Relaxed structures: I-4 Hg2GeSe4(001) on Pm-3m BaSnO3(100)

2 cells of Hg2GeSe4(001) on 4 of BaSnO3(100), with [100] along [011]; the film is strained by +1.8% and +1.8% in the plane and −1.9% along its normal. The learned potential PET-MAD placed the film on the substrate, for up to three pairs of terminations. DFT then relaxed up to 6 Å on each side of the interface, with the rest of the substrate held and the rest of the film rigid, and the same atoms of each slab alone.

The interface (20 Ba, 8 Ge, 16 Hg, 60 O, 32 Se and 20 Sn atoms), relaxed in r2SCAN+rVV10:
156
Lattice="4.1233 4.1233 0 -8.2465 8.2465 0 0 0 56" pbc="T T F"
O 2.059 2.06 7.494
O -2.065 6.183 7.494
O 2.059 6.183 7.494
O -2.065 10.307 7.494
Ba -4.122 4.122 7.618
Ba 0.001 4.122 7.618
Ba -8.245 8.245 7.618
Ba -4.122 8.245 7.618
Sn 2.06 2.059 9.533
Sn -2.063 6.183 9.533
Sn 2.061 6.183 9.533
Sn -2.063 10.306 9.533
O 0 2.06 9.555
O -2.061 4.122 9.555
O 2.062 4.122 9.555
O -4.123 6.183 9.555
O 0 6.183 9.555
O -6.184 8.245 9.555
O -2.061 8.245 9.555
O -4.123 10.306 9.555
O -2.063 2.062 11.604
O 2.061 2.062 11.604
Ba -0.003 4.12 11.633
Ba 4.121 4.12 11.633
O -6.186 6.185 11.604
O -2.063 6.185 11.604
Ba -4.126 8.244 11.633
Ba -0.002 8.244 11.633
Sn -2.062 2.062 13.667
O 0 2.062 13.667
Sn 2.062 2.062 13.667
O -2.062 4.123 13.667
O 2.062 4.123 13.667
Sn -6.185 6.185 13.667
O -4.123 6.185 13.667
Sn -2.062 6.185 13.667
O 0 6.185 13.667
O -6.185 8.246 13.667
O -2.062 8.246 13.667
O -4.123 10.308 13.667
Ba 0 0 15.729
O -2.062 2.062 15.729
O 2.062 2.062 15.729
Ba -4.123 4.123 15.729
Ba 0 4.123 15.729
O -6.185 6.185 15.729
O -2.062 6.185 15.729
Ba -4.123 8.246 15.729
Sn -2.062 2.062 17.79
O 0 2.062 17.79
Sn 2.062 2.062 17.79
O -2.062 4.123 17.79
O 2.062 4.123 17.79
Sn -6.185 6.185 17.79
O -4.123 6.185 17.79
Sn -2.062 6.185 17.79
O 0 6.185 17.79
O -6.185 8.246 17.79
O -2.062 8.246 17.79
O -4.123 10.308 17.79
Ba 0 0 19.852
O -2.062 2.062 19.852
O 2.062 2.062 19.852
Ba -4.123 4.123 19.852
Ba 0 4.123 19.852
O -6.185 6.185 19.852
O -2.062 6.185 19.852
Ba -4.123 8.246 19.852
Sn -2.056 2.063 21.911
O 0.005 2.053 21.884
Sn 2.059 2.064 21.909
O -2.066 4.129 21.905
O 2.066 4.121 21.909
Sn -6.179 6.187 21.904
O -4.127 6.187 21.88
Sn -2.068 6.185 21.911
O -0.007 6.198 21.948
O -6.173 8.244 21.905
O -2.071 8.251 21.913
O -4.115 10.307 21.946
Ba -4.129 8.258 23.925
Ba -0.01 0.027 24.002
O -2.005 2.069 23.95
Ba 0.006 4.119 23.988
O -6.102 6.19 23.99
O -2.178 6.214 23.983
Ba 0.014 8.227 23.981
O -6.203 10.267 23.969
O -2.107 4.125 25.88
O 2.099 4.139 25.865
O 0.022 6.187 25.854
Sn -2.06 2.08 26.012
O -0.005 2.071 26.027
Sn 2.017 2.132 26.013
Sn -1.982 6.148 26.016
O -6.125 8.246 26.043
O -2.107 8.24 26.012
O -4.139 10.214 25.998
Sn -2.092 10.315 26.01
O -4.128 6.305 26.329
Hg -4.137 8.211 27.529
Se 1.886 5.487 28.711
Se -1.921 5.59 28.731
Se -2.254 9.786 28.847
Se -6.056 9.883 28.806
Ge 0.01 6.067 30.038
Hg -0.203 2.159 30.135
Ge -4.151 10.296 30.181
Hg -3.958 6.261 30.267
Se 0.24 7.916 31.533
Se -7.989 8.004 31.618
Se -0.234 4.287 31.654
Se -4.396 8.411 31.691
Hg 2.088 4.003 32.935
Hg -2.018 8.13 32.925
Se -1.854 2.232 34.207
Se -2.273 5.8 34.218
Se -5.978 6.355 34.207
Se -6.396 9.923 34.218
Ge -0.007 1.952 35.685
Ge -4.13 6.076 35.685
Hg 0.005 6.072 35.674
Hg -4.118 10.196 35.674
Se 0.249 3.814 37.149
Se 3.86 4.211 37.147
Se -3.874 7.938 37.149
Se -0.264 8.335 37.147
Hg -2.071 4.012 38.481
Hg -6.194 8.135 38.481
Se 1.85 5.8 39.778
Se -1.854 6.355 39.766
Se -2.273 9.923 39.778
Se -5.978 10.478 39.766
Hg 0.005 1.949 41.234
Hg -4.118 6.072 41.234
Ge -0.007 6.076 41.245
Ge -4.13 10.199 41.245
Se -0.264 4.211 42.707
Se 0.249 7.938 42.709
Se -4.387 8.335 42.707
Se -3.874 12.061 42.709
Hg 2.052 4.012 44.041
Hg -2.071 8.135 44.041
Se -1.771 2.237 45.319
Se -2.365 5.798 45.334
Se -6.053 6.339 45.33
Se -6.328 9.935 45.328
Hg 0.001 6.065 46.521
Ge 0.092 1.795 46.817
Ge -4.233 6.234 46.828
Hg -4.125 10.191 47.037
Se 0.382 3.802 48.237
Se -0.397 8.345 48.238
Se 3.963 4.226 48.352
Se -3.995 7.925 48.37
Hg -2.07 4.004 48.472

The strained slab of I-4 Hg2GeSe4(001) alone (8 Ge, 16 Hg and 32 Se atoms), relaxed in r2SCAN+rVV10:
56
Lattice="4.1233 4.1233 0 -8.2465 8.2465 0 0 0 33.6" pbc="T T F"
Se 1.802 5.899 6.836
Se -1.806 6.26 6.843
Hg -6.179 8.144 6.824
Se 2.255 2.348 7.032
Se -2.244 9.814 7.032
Ge 0 6.08 8.309
Hg -0.427 2.156 8.504
Hg -3.708 5.88 8.505
Ge -4.118 10.203 8.518
Se -7.966 7.996 9.88
Se -4.403 8.288 9.883
Se -0.232 4.314 9.952
Se 0.236 7.841 9.953
Hg 2.092 3.998 11.241
Hg -2.092 8.141 11.24
Se -1.849 2.231 12.511
Se -2.268 5.799 12.522
Se -5.973 6.354 12.511
Se -6.392 9.923 12.522
Ge -0.002 1.952 13.989
Ge -4.125 6.075 13.989
Hg 0.01 6.072 13.978
Hg -4.114 10.195 13.978
Se 0.254 3.814 15.454
Se 3.864 4.211 15.451
Se -3.87 7.937 15.454
Se -0.259 8.334 15.451
Hg -2.066 4.011 16.785
Hg -6.189 8.135 16.785
Se 1.855 5.799 18.082
Se -1.85 6.354 18.071
Se -2.268 9.923 18.082
Se -5.973 10.478 18.071
Hg 0.01 1.949 19.538
Hg -4.114 6.072 19.538
Ge -0.002 6.075 19.549
Ge -4.125 10.199 19.549
Se -0.259 4.211 21.011
Se 0.254 7.937 21.013
Se -4.382 8.334 21.011
Se -3.87 12.06 21.013
Hg 2.057 4.011 22.345
Hg -2.066 8.135 22.345
Se -1.766 2.237 23.623
Se -2.36 5.798 23.638
Se -6.048 6.338 23.635
Se -6.323 9.934 23.632
Hg 0.005 6.065 24.825
Ge 0.097 1.794 25.121
Ge -4.228 6.233 25.133
Hg -4.121 10.191 25.341
Se 0.386 3.801 26.541
Se -0.392 8.345 26.542
Se 3.968 4.226 26.656
Se -3.99 7.924 26.674
Hg -2.065 4.004 26.776

The interface (20 Ba, 8 Ge, 16 Hg, 60 O, 32 Se and 20 Sn atoms), relaxed in r2SCAN+rVV10:
156
Lattice="4.1233 4.1233 0 -8.2465 8.2465 0 0 0 56" pbc="T T F"
O -0.001 2.059 7.291
Sn 2.06 2.06 7.309
O -2.059 4.122 7.29
O 2.064 4.122 7.29
O -4.124 6.182 7.291
Sn -2.063 6.184 7.309
O -0.001 6.182 7.291
Sn 2.06 6.184 7.309
O -6.182 8.245 7.29
O -2.059 8.245 7.29
O -4.124 10.306 7.291
Sn -2.063 10.307 7.309
O 2.062 2.061 9.335
Ba -0.002 4.12 9.282
O -2.062 6.184 9.335
O 2.062 6.184 9.335
Ba -4.125 8.243 9.282
Ba -0.002 8.243 9.282
O -2.062 10.307 9.335
Ba -4.125 12.366 9.282
O 0.001 2.061 11.391
O -2.059 4.122 11.392
O 2.064 4.122 11.392
O -4.122 6.184 11.391
Sn -2.061 6.183 11.397
O 0.001 6.184 11.391
Sn 2.062 6.183 11.397
O -6.183 8.245 11.392
O -2.059 8.245 11.392
Sn -6.184 10.306 11.397
O -4.123 10.308 11.391
Sn -2.061 10.306 11.397
Ba 0 0 13.452
O -2.062 2.062 13.452
O 2.062 2.062 13.452
Ba -4.123 4.123 13.452
Ba 0 4.123 13.452
O -6.185 6.185 13.452
O -2.062 6.185 13.452
Ba -4.123 8.246 13.452
Sn -2.062 2.062 15.513
O 0 2.062 15.513
Sn 2.062 2.062 15.513
O -2.062 4.123 15.513
O 2.062 4.123 15.513
Sn -6.185 6.185 15.513
O -4.123 6.185 15.513
Sn -2.062 6.185 15.513
O 0 6.185 15.513
O -6.185 8.246 15.513
O -2.062 8.246 15.513
O -4.123 10.308 15.513
Ba 0 0 17.575
O -2.062 2.062 17.575
O 2.062 2.062 17.575
Ba -4.123 4.123 17.575
Ba 0 4.123 17.575
O -6.185 6.185 17.575
O -2.062 6.185 17.575
Ba -4.123 8.246 17.575
Sn -2.062 2.062 19.637
O 0 2.062 19.637
Sn 2.062 2.062 19.637
O -2.062 4.123 19.637
O 2.062 4.123 19.637
Sn -6.185 6.185 19.637
O -4.123 6.185 19.637
Sn -2.062 6.185 19.637
O 0 6.185 19.637
O -6.185 8.246 19.637
O -2.062 8.246 19.637
O -4.123 10.308 19.637
Ba -0.002 0.001 21.682
O -2.06 2.063 21.697
O 2.032 2.088 21.705
Ba -4.121 4.122 21.681
Ba 0 4.124 21.679
O -6.183 6.187 21.678
O -2.034 6.156 21.705
Ba -4.123 8.247 21.686
Sn -6.185 6.185 23.735
O -4.121 6.185 23.715
O -6.205 8.249 23.712
O -2.04 8.245 23.707
O -4.125 10.309 23.71
Sn -2.061 2.063 23.77
O -0.021 2.074 23.805
Sn 2.061 2.062 23.78
O -2.066 4.103 23.795
O 2.068 4.145 23.792
Sn -2.061 6.185 23.779
O 0.023 6.173 23.799
Ba 0.002 4.126 25.713
Ba -4.124 8.245 25.749
Ba -0.099 8.34 25.724
Ba -4.031 12.268 25.725
O -2.077 6.207 25.79
O -6.159 10.295 25.791
O -2.064 10.306 25.752
O 2.058 6.184 25.911
Hg -2.051 2.07 28.136
Se -2.292 8.055 28.844
Se -5.925 8.464 28.848
Se 1.883 3.767 28.945
Se -1.849 4.495 28.943
Ge -4.108 8.253 30.303
Ge 0.017 4.13 30.416
Hg -7.969 8.155 30.44
Hg -0.25 8.346 30.441
Se -0.277 2.236 31.817
Se 0.309 6.025 31.818
Se -4.364 6.447 31.881
Se -3.85 10.057 31.883
Hg 2.053 2.067 33.132
Hg -2.023 6.181 33.133
Se -2.254 3.852 34.434
Se 2.288 4.407 34.422
Se -6.377 7.975 34.434
Se -1.835 8.53 34.422
Ge -4.111 4.128 35.901
Hg 0.024 4.125 35.889
Hg -4.099 8.248 35.889
Ge -8.234 8.251 35.901
Se 0.269 1.867 37.365
Se -3.855 5.99 37.365
Se -0.244 6.387 37.363
Se -4.367 10.51 37.363
Hg -2.051 2.064 38.697
Hg -6.175 6.187 38.697
Se 1.87 3.852 39.994
Se -1.835 4.407 39.982
Se -2.254 7.975 39.994
Se -5.958 8.53 39.982
Hg -4.099 4.125 41.449
Hg -8.222 8.248 41.449
Ge 0.013 4.128 41.461
Ge -4.111 8.251 41.461
Se -0.244 2.264 42.922
Se 0.269 5.99 42.925
Se -4.367 6.387 42.922
Se -3.855 10.113 42.925
Hg -2.051 6.187 44.257
Hg -6.175 10.311 44.257
Se -2.186 3.864 45.544
Se 2.213 4.391 45.546
Se -6.469 7.973 45.55
Se -1.751 8.536 45.535
Hg -4.103 8.241 46.737
Ge -0.09 0.162 47.044
Ge 0.111 8.094 47.033
Hg 0.017 4.12 47.253
Se -3.722 5.977 48.453
Se -4.501 10.521 48.454
Se 0.148 1.853 48.586
Se -0.14 6.402 48.567
Hg -6.174 6.18 48.688
